Relaxed structures from a DFT study of a free-standing (-111) film of 5 cation layers cut from monoclinic (P21/c) Hf0.5Zr0.5O2; Hf and Zr in alternate planes, at -3% biaxial strain, bare

They can include metastable forms, forms that only their symmetry keeps from distorting, and reference structures, such as a clean host or a free molecule. Many lattices were held, and may come from another functional. Learned potentials proposed many of the starting structures, and made any amorphous part.

A bulk crystal (2 Hf, 8 O and 2 Zr atoms), relaxed in r2SCAN+rVV10 with the lattice of the film's plane held:
12
Lattice="6.5244 0 0 3.1416 6.3404 0 -3.161 -2.273 3.1961" pbc="T T T"
Zr 8.079 6.009 0.09
Hf 3.262 3.173 0.35
O 3.503 5.176 0.397
O 3.47 1.066 0.66
O 7.862 4.035 0.929
O 5.178 3.125 1.286
O 1.304 0.916 1.903
O -1.342 0.036 2.288
O 3.021 3.019 2.535
O 3.025 -1.12 2.771
Zr 3.24 0.899 2.856
Hf -1.572 -1.93 3.112

A film (10 Hf, 40 O and 10 Zr atoms), relaxed in r2SCAN+rVV10:
60
Lattice="6.5244 0 0 3.1416 6.3404 0 0 0 29.3" pbc="T T F"
O 8.102 4.483 7.015
O 5.302 3.629 7.397
O 0.183 0.365 7.498
O 3.198 2.373 7.657
Zr 3.343 4.507 7.864
Hf 5.155 1.71 8.171
O 3.881 0.164 8.471
Zr 1.922 1.035 8.454
Hf 6.822 4.49 8.512
O 6.999 2.419 8.977
O 4.882 5.409 9.197
O 2.245 4.419 9.552
O 4.817 2.172 10.142
O 2.191 1.366 10.541
O 6.574 4.339 10.778
O 6.563 0.206 11.043
Zr 6.767 2.232 11.125
Hf 5.11 5.708 11.339
Zr 8.46 5.055 11.53
Hf 3.633 2.215 11.813
O 3.887 4.212 11.856
O 3.838 0.11 12.104
O 1.713 3.076 12.384
O 5.54 2.179 12.74
O 4.817 6.305 13.351
O 8.692 5.419 13.738
O 3.39 2.063 13.988
O 6.536 4.261 14.227
Zr 6.744 6.281 14.307
Hf 1.939 3.455 14.556
Zr 5.285 2.78 14.741
O 7.233 1.951 15.045
Hf 3.618 6.288 14.99
O 3.816 4.179 15.306
O 5.069 0.808 15.577
O 5.524 6.235 15.932
O 8.185 4.011 16.555
O 5.524 3.153 16.935
O 3.368 6.128 17.188
O 3.359 2 17.408
Zr 3.584 4.011 17.491
Hf 5.291 1.178 17.757
Zr 2.113 0.531 17.95
Hf 6.985 3.993 18.187
O 7.204 6.006 18.225
O 7.155 1.897 18.519
O 5.047 4.86 18.774
O 2.385 4.033 19.16
O 4.952 1.779 19.732
O 2.35 0.817 20.105
O 6.738 3.816 20.33
Zr 6.904 1.73 20.82
Hf 5.299 5.191 20.823
O 3.364 6.036 20.836
Zr 8.587 4.519 21.161
Hf 3.851 1.711 21.399
O 4.055 3.812 21.6
O 6.991 5.886 21.81
O 1.938 2.588 21.926
O 5.618 1.697 22.285
